Relaxed structures from a DFT study of cyclo[C(CH2CH3)(SiCl2)CHCHCHCH] adsorbed on Ru/Si-terminated CsCl-type RuSi(110)

They can include metastable forms and reference structures, such as a clean host or a free molecule. Learned potentials proposed many of the starting structures, and made any amorphous part.

A slab (7 C, 2 Cl, 9 H, 56 Ru and 57 Si atoms), relaxed in rev-vdW-DF2 with the first 56 atoms held:
131
Lattice="14.3579 0 0 -4.786 11.8446 0 0 0 25" pbc="T T F"
Si 3.59 0 6
Si 10.768 0 6
Ru 1.196 0.846 6
Ru 8.375 0.846 6
Si 5.982 1.692 6
Si 13.161 1.692 6
Ru 3.59 2.538 6
Ru 10.768 2.538 6
Si 1.196 3.384 6
Si 8.375 3.384 6
Ru -1.196 4.23 6
Ru 5.982 4.23 6
Si 3.59 5.076 6
Si 10.768 5.076 6
Ru 1.196 5.922 6
Ru 8.375 5.922 6
Si -1.196 6.768 6
Si 5.982 6.768 6
Ru 3.59 7.614 6
Ru 10.768 7.614 6
Si 1.197 8.46 6
Si 8.375 8.46 6
Ru -1.196 9.306 6
Ru 5.982 9.306 6
Si -3.59 10.152 6
Si 3.59 10.152 6
Ru 1.197 10.999 6
Ru 8.375 10.999 6
Si 0 0 8.072
Si 7.179 0 8.072
Ru 4.786 0.846 8.072
Ru 11.965 0.846 8.072
Si 2.393 1.692 8.072
Si 9.572 1.692 8.072
Ru 0 2.538 8.072
Ru 7.179 2.538 8.072
Si 4.786 3.384 8.072
Si 11.965 3.384 8.072
Ru 2.393 4.23 8.072
Ru 9.572 4.23 8.072
Si 0 5.076 8.072
Si 7.179 5.076 8.072
Ru -2.393 5.922 8.072
Ru 4.786 5.922 8.072
Si 2.393 6.768 8.072
Si 9.572 6.768 8.072
Ru 0 7.614 8.072
Ru 7.179 7.614 8.072
Si -2.393 8.46 8.072
Si 4.786 8.46 8.072
Ru 2.393 9.306 8.072
Ru 9.572 9.306 8.072
Si 0 10.152 8.072
Si 7.179 10.152 8.072
Ru -2.393 10.999 8.072
Ru 4.786 10.999 8.072
Ru 8.373 0.848 10.086
Ru 1.16 0.889 10.119
Ru 10.778 2.534 10.087
Ru 3.582 2.557 10.094
Ru 5.984 4.237 10.087
Ru -1.229 4.251 10.13
Ru 1.203 5.91 10.134
Ru 8.385 5.919 10.09
Ru 3.566 7.61 10.087
Ru 10.781 7.586 10.118
Ru -1.149 9.243 10.137
Ru 5.972 9.293 10.086
Ru 1.187 10.99 10.091
Ru 8.365 11.004 10.076
Si 3.598 0.008 10.179
Si 10.766 -0.001 10.184
Si 5.989 1.686 10.187
Si 13.137 1.668 10.178
Si 1.23 3.383 10.205
Si 8.376 3.378 10.171
Si 3.618 5.084 10.2
Si 10.745 5.072 10.204
Si -1.199 6.769 10.232
Si 5.989 6.776 10.176
Si 1.208 8.464 10.23
Si 8.367 8.469 10.183
Si -3.607 10.17 10.174
Si 3.588 10.155 10.176
Ru 11.968 0.838 12.13
Ru 4.787 0.854 12.124
Ru 7.189 2.548 12.121
Ru 9.555 4.187 12.126
Si -0.016 5.076 12.09
Ru 4.819 5.968 12.124
Ru 7.191 7.61 12.124
Ru 2.416 9.343 12.143
Ru 9.544 9.345 12.116
Ru -2.376 10.986 12.096
Ru 4.786 10.998 12.115
Ru 0.01 2.625 12.229
Si 4.847 3.391 12.236
Si 11.94 3.372 12.227
Ru 2.46 4.2 12.195
Si 2.459 6.815 12.212
Si 9.528 6.762 12.243
Si -2.447 8.515 12.153
Si 0.028 0.027 12.316
Si 7.199 0.04 12.317
Si 2.376 1.63 12.263
Si 9.547 1.656 12.328
Si 7.178 5.078 12.322
Ru 11.945 5.965 12.296
Ru 0.008 7.486 12.326
Si 7.151 10.134 12.303
Si 0.021 10.169 12.266
Si 4.828 8.492 12.352
Si 0.207 3.533 14.413
C -2.2 6.877 14.359
C -0.876 7.564 14.399
C -1.984 5.471 14.48
C 0.129 6.565 14.525
Cl 2.336 4.039 14.747
H 11.247 7.381 14.686
H -0.768 8.582 14.776
H 11.59 4.818 14.871
H 1.129 6.792 14.891
C -0.547 5.252 14.961
Cl -0.224 2.186 15.963
C -0.649 5.345 16.533
H -1.192 6.283 16.744
H -1.299 4.524 16.872
H 1.342 6.125 17.03
H 1.173 4.371 17.273
C 0.648 5.331 17.34
H 0.407 5.5 18.4

A slab (7 C, 2 Cl, 9 H, 56 Ru and 57 Si atoms), relaxed in rev-vdW-DF2 with the first 56 atoms held:
131
Lattice="14.3579 0 0 -4.786 11.8446 0 0 0 25" pbc="T T F"
Si 3.59 0 6
Si 10.768 0 6
Ru 1.196 0.846 6
Ru 8.375 0.846 6
Si 5.982 1.692 6
Si 13.161 1.692 6
Ru 3.59 2.538 6
Ru 10.768 2.538 6
Si 1.196 3.384 6
Si 8.375 3.384 6
Ru -1.196 4.23 6
Ru 5.982 4.23 6
Si 3.59 5.076 6
Si 10.768 5.076 6
Ru 1.196 5.922 6
Ru 8.375 5.922 6
Si -1.196 6.768 6
Si 5.982 6.768 6
Ru 3.59 7.614 6
Ru 10.768 7.614 6
Si 1.197 8.46 6
Si 8.375 8.46 6
Ru -1.196 9.306 6
Ru 5.982 9.306 6
Si -3.59 10.152 6
Si 3.59 10.152 6
Ru 1.197 10.999 6
Ru 8.375 10.999 6
Si 0 0 8.072
Si 7.179 0 8.072
Ru 4.786 0.846 8.072
Ru 11.965 0.846 8.072
Si 2.393 1.692 8.072
Si 9.572 1.692 8.072
Ru 0 2.538 8.072
Ru 7.179 2.538 8.072
Si 4.786 3.384 8.072
Si 11.965 3.384 8.072
Ru 2.393 4.23 8.072
Ru 9.572 4.23 8.072
Si 0 5.076 8.072
Si 7.179 5.076 8.072
Ru -2.393 5.922 8.072
Ru 4.786 5.922 8.072
Si 2.393 6.768 8.072
Si 9.572 6.768 8.072
Ru 0 7.614 8.072
Ru 7.179 7.614 8.072
Si -2.393 8.46 8.072
Si 4.786 8.46 8.072
Ru 2.393 9.306 8.072
Ru 9.572 9.306 8.072
Si 0 10.152 8.072
Si 7.179 10.152 8.072
Ru -2.393 10.999 8.072
Ru 4.786 10.999 8.072
Ru 1.193 0.841 10.087
Ru 8.338 0.874 10.108
Ru 3.584 2.537 10.092
Ru 10.739 2.56 10.09
Ru -1.196 4.209 10.068
Ru 5.984 4.19 10.101
Ru 1.194 5.924 10.086
Ru 8.345 5.917 10.083
Ru 3.592 7.622 10.084
Ru 10.731 7.633 10.125
Ru -1.209 9.297 10.089
Ru 6.012 9.252 10.126
Ru 1.192 10.988 10.093
Ru 8.383 10.978 10.081
Si 3.59 0 10.18
Si 10.768 0.021 10.175
Si 5.973 1.685 10.216
Si 13.168 1.692 10.174
Si 1.192 3.385 10.186
Si 8.355 3.367 10.19
Si 3.578 5.074 10.171
Si 10.792 5.101 10.171
Si -1.18 6.775 10.169
Si 5.966 6.763 10.188
Si 1.206 8.463 10.192
Si -3.574 10.171 10.186
Si 3.592 10.154 10.181
Si 8.39 8.448 10.255
Ru 4.769 0.83 12.128
Ru 11.992 0.871 12.107
Ru 0.003 2.53 12.125
Ru 2.383 4.238 12.123
Si 7.196 5.131 12.132
Ru -2.318 5.905 12.091
Ru 4.761 5.894 12.104
Ru 0.006 7.627 12.125
Ru 2.421 9.31 12.131
Ru -2.38 11.004 12.124
Ru 4.783 11.014 12.105
Ru 7.18 2.553 12.213
Ru 9.569 4.234 12.168
Si -2.381 8.477 12.248
Ru 9.522 9.345 12.23
Si 7.15 10.223 12.16
Si 0.025 0.014 12.328
Si 2.383 1.701 12.3
Si 9.628 1.696 12.262
Si 4.738 3.363 12.269
Si 11.97 3.389 12.276
Si 0.028 5.068 12.32
Si 2.384 6.769 12.287
Ru 7.217 7.58 12.279
Si 4.808 8.462 12.28
Si 0.02 10.143 12.294
Si 2.387 11.841 12.278
Si 9.742 6.744 12.542
C 9.174 8.598 14.314
C 9.735 7.182 14.441
C 7.711 8.388 14.355
Si 9.042 4.502 14.459
C 7.396 7.008 14.527
H 7.024 9.193 14.626
Cl 7.318 3.146 14.81
H 6.401 6.689 14.844
H 10.727 7.102 14.908
H 9.584 9.384 14.962
C 8.637 6.301 15.079
Cl 10.419 3.757 15.858
C 8.641 6.456 16.625
H 8.547 7.535 16.844
H 6.544 5.94 17.014
H 9.63 6.145 16.996
H 7.681 4.598 17.266
C 7.553 5.685 17.37
H 7.591 5.919 18.443

A slab (7 C, 2 Cl, 9 H, 56 Ru and 57 Si atoms), relaxed in rev-vdW-DF2 with the first 56 atoms held:
131
Lattice="14.3579 0 0 -4.786 11.8446 0 0 0 25" pbc="T T F"
Si 3.59 0 6
Si 10.768 0 6
Ru 1.196 0.846 6
Ru 8.375 0.846 6
Si 5.982 1.692 6
Si 13.161 1.692 6
Ru 3.59 2.538 6
Ru 10.768 2.538 6
Si 1.196 3.384 6
Si 8.375 3.384 6
Ru -1.196 4.23 6
Ru 5.982 4.23 6
Si 3.59 5.076 6
Si 10.768 5.076 6
Ru 1.196 5.922 6
Ru 8.375 5.922 6
Si -1.196 6.768 6
Si 5.982 6.768 6
Ru 3.59 7.614 6
Ru 10.768 7.614 6
Si 1.197 8.46 6
Si 8.375 8.46 6
Ru -1.196 9.306 6
Ru 5.982 9.306 6
Si -3.59 10.152 6
Si 3.59 10.152 6
Ru 1.197 10.999 6
Ru 8.375 10.999 6
Si 0 0 8.072
Si 7.179 0 8.072
Ru 4.786 0.846 8.072
Ru 11.965 0.846 8.072
Si 2.393 1.692 8.072
Si 9.572 1.692 8.072
Ru 0 2.538 8.072
Ru 7.179 2.538 8.072
Si 4.786 3.384 8.072
Si 11.965 3.384 8.072
Ru 2.393 4.23 8.072
Ru 9.572 4.23 8.072
Si 0 5.076 8.072
Si 7.179 5.076 8.072
Ru -2.393 5.922 8.072
Ru 4.786 5.922 8.072
Si 2.393 6.768 8.072
Si 9.572 6.768 8.072
Ru 0 7.614 8.072
Ru 7.179 7.614 8.072
Si -2.393 8.46 8.072
Si 4.786 8.46 8.072
Ru 2.393 9.306 8.072
Ru 9.572 9.306 8.072
Si 0 10.152 8.072
Si 7.179 10.152 8.072
Ru -2.393 10.999 8.072
Ru 4.786 10.999 8.072
Ru 8.373 0.834 10.089
Ru 1.191 0.856 10.133
Ru 3.579 2.525 10.086
Ru 10.786 2.489 10.121
Ru -1.182 4.204 10.085
Ru 5.983 4.22 10.083
Ru 1.196 5.925 10.083
Ru 8.38 5.931 10.084
Ru 3.591 7.623 10.085
Ru 10.746 7.645 10.118
Ru 5.989 9.312 10.085
Ru -1.233 9.369 10.141
Ru 1.182 10.998 10.094
Ru 8.386 10.963 10.129
Si 3.596 0.013 10.225
Si 5.982 1.691 10.179
Si 13.172 1.722 10.202
Si 1.21 3.411 10.202
Si 8.37 3.377 10.183
Si 3.602 5.083 10.175
Si 10.766 5.063 10.177
Si -1.185 6.758 10.174
Si 5.98 6.765 10.174
Si 8.365 8.437 10.208
Si 1.208 8.468 10.183
Si -3.589 10.149 10.232
Si 3.591 10.153 10.188
Si 5.954 11.824 10.175
Ru 4.81 0.866 12.144
Ru 7.187 2.521 12.123
Ru 9.544 4.231 12.114
Ru 2.44 4.263 12.121
Ru 4.796 5.923 12.115
Ru 11.975 5.888 12.1
Ru 0.012 7.638 12.112
Ru 7.139 7.6 12.127
Ru 2.401 9.316 12.127
Ru 4.798 10.995 12.132
Si 9.569 11.833 12.089
Ru 12.049 0.83 12.22
Si 2.452 1.752 12.214
Ru 0.001 2.603 12.195
Si 9.546 6.723 12.247
Si -2.353 8.388 12.154
Si 7.173 10.124 12.231
Si 7.203 0.005 12.299
Si 9.593 1.69 12.304
Si 4.832 3.418 12.349
Si 11.892 3.376 12.263
Si 7.148 5.05 12.326
Si 0.036 5.139 12.254
Si 2.416 6.793 12.328
Si 4.747 8.432 12.325
Ru 9.601 9.282 12.302
Si 0.015 10.178 12.262
Ru -2.506 11.043 12.318
Si 12.969 0.704 14.399
C 10.559 9.175 14.362
C -2.721 10.207 14.387
C 9.303 9.831 14.516
C -3.343 11.48 14.519
H 10.748 8.147 14.674
Cl -0.201 2.525 14.782
H -1.724 9.981 14.767
H 1.981 0.507 14.892
H 8.433 9.297 14.907
C 9.559 11.265 14.964
Cl 11.526 0.771 15.923
C 9.578 11.3 16.541
H 0.129 0.506 16.852
H 8.578 10.994 16.882
H 10.548 9.38 16.996
H -2.706 10.774 17.067
C -3.735 10.444 17.261
H -3.905 10.521 18.345

A slab (56 Ru and 56 Si atoms), relaxed in rev-vdW-DF2 with the first 56 atoms held:
112
Lattice="14.3579 0 0 -4.786 11.8446 0 0 0 20" pbc="T T F"
Si 3.59 0 6
Si 10.768 0 6
Ru 1.196 0.846 6
Ru 8.375 0.846 6
Si 5.982 1.692 6
Si 13.161 1.692 6
Ru 3.59 2.538 6
Ru 10.768 2.538 6
Si 1.196 3.384 6
Si 8.375 3.384 6
Ru -1.196 4.23 6
Ru 5.982 4.23 6
Si 3.59 5.076 6
Si 10.768 5.076 6
Ru 1.196 5.922 6
Ru 8.375 5.922 6
Si -1.196 6.768 6
Si 5.982 6.768 6
Ru 3.59 7.614 6
Ru 10.768 7.614 6
Si 1.197 8.46 6
Si 8.375 8.46 6
Ru -1.196 9.306 6
Ru 5.982 9.306 6
Si -3.59 10.152 6
Si 3.59 10.152 6
Ru 1.197 10.999 6
Ru 8.375 10.999 6
Si 0 0 8.072
Si 7.179 0 8.072
Ru 4.786 0.846 8.072
Ru 11.965 0.846 8.072
Si 2.393 1.692 8.072
Si 9.572 1.692 8.072
Ru 0 2.538 8.072
Ru 7.179 2.538 8.072
Si 4.786 3.384 8.072
Si 11.965 3.384 8.072
Ru 2.393 4.23 8.072
Ru 9.572 4.23 8.072
Si 0 5.076 8.072
Si 7.179 5.076 8.072
Ru -2.393 5.922 8.072
Ru 4.786 5.922 8.072
Si 2.393 6.768 8.072
Si 9.572 6.768 8.072
Ru 0 7.614 8.072
Ru 7.179 7.614 8.072
Si -2.393 8.46 8.072
Si 4.786 8.46 8.072
Ru 2.393 9.306 8.072
Ru 9.572 9.306 8.072
Si 0 10.152 8.072
Si 7.179 10.152 8.072
Ru -2.393 10.999 8.072
Ru 4.786 10.999 8.072
Ru 1.195 0.844 10.086
Ru 8.375 0.845 10.086
Ru 3.588 2.536 10.086
Ru 10.768 2.538 10.086
Ru -1.198 4.23 10.085
Ru 5.981 4.229 10.086
Ru 1.195 5.922 10.086
Ru 8.375 5.921 10.086
Ru 3.589 7.613 10.085
Ru 10.767 7.614 10.086
Ru -1.197 9.306 10.086
Ru 5.982 9.305 10.085
Ru 1.197 10.998 10.086
Ru 8.373 10.998 10.086
Si 3.59 0.001 10.186
Si 10.77 0.001 10.186
Si 5.984 1.692 10.186
Si 13.162 1.693 10.186
Si 1.197 3.385 10.185
Si 8.376 3.385 10.186
Si 3.591 5.077 10.185
Si 10.769 5.077 10.186
Si -1.196 6.769 10.186
Si 5.984 6.769 10.186
Si 1.198 8.461 10.186
Si 8.376 8.461 10.185
Si -3.588 10.154 10.186
Si 3.59 10.153 10.186
Ru 4.79 0.847 12.124
Ru 11.967 0.849 12.124
Ru 0.002 2.541 12.123
Ru 7.182 2.54 12.124
Ru 2.396 4.231 12.123
Ru 9.575 4.232 12.124
Ru -2.39 5.925 12.124
Ru 4.789 5.924 12.123
Ru 0.002 7.617 12.123
Ru 7.182 7.616 12.123
Ru 2.397 9.307 12.124
Ru 9.575 9.309 12.123
Ru -2.39 11.001 12.124
Ru 4.79 10.999 12.123
Si 0.002 0.002 12.286
Si 7.18 0 12.287
Si 2.395 1.693 12.287
Si 9.574 1.693 12.286
Si 4.788 3.384 12.287
Si 11.966 3.386 12.287
Si 0.002 5.077 12.287
Si 7.18 5.076 12.287
Si 2.395 6.769 12.286
Si 9.574 6.77 12.287
Si -2.392 8.462 12.288
Si 4.788 8.461 12.287
Si 0 10.152 12.287
Si 7.18 10.153 12.287
